Relaxed crystal structures

CoMnTe (F-43m), relaxed in r2SCAN:
{"group": "F-43m", "cell": {"a": 5.845}, "sites": [["Co", "4a", 0, 0, 0], ["Mn", "4c", 0.25, 0.25, 0.25], ["Te", "4d", 0.75, 0.75, 0.75]]}

MnCoSb (F-43m), relaxed in r2SCAN:
{"group": "F-43m", "cell": {"a": 5.845}, "sites": [["Mn", "4a", 0, 0, 0], ["Co", "4c", 0.25, 0.25, 0.25], ["Sb", "4b", 0.5, 0.5, 0.5]]}

VCoSb (F-43m), relaxed in r2SCAN:
{"group": "F-43m", "cell": {"a": 5.812}, "sites": [["V", "4a", 0, 0, 0], ["Co", "4c", 0.25, 0.25, 0.25], ["Sb", "4b", 0.5, 0.5, 0.5]]}

TaCoSn (F-43m), relaxed in r2SCAN:
{"group": "F-43m", "cell": {"a": 5.919}, "sites": [["Ta", "4a", 0, 0, 0], ["Co", "4c", 0.25, 0.25, 0.25], ["Sn", "4b", 0.5, 0.5, 0.5]]}

MnPtSb (F-43m), relaxed in r2SCAN:
{"group": "F-43m", "cell": {"a": 6.213}, "sites": [["Mn", "4a", 0, 0, 0], ["Pt", "4c", 0.25, 0.25, 0.25], ["Sb", "4b", 0.5, 0.5, 0.5]]}

MnNiSn (F-43m), relaxed in r2SCAN:
{"group": "F-43m", "cell": {"a": 5.897}, "sites": [["Mn", "4a", 0, 0, 0], ["Ni", "4c", 0.25, 0.25, 0.25], ["Sn", "4b", 0.5, 0.5, 0.5]]}
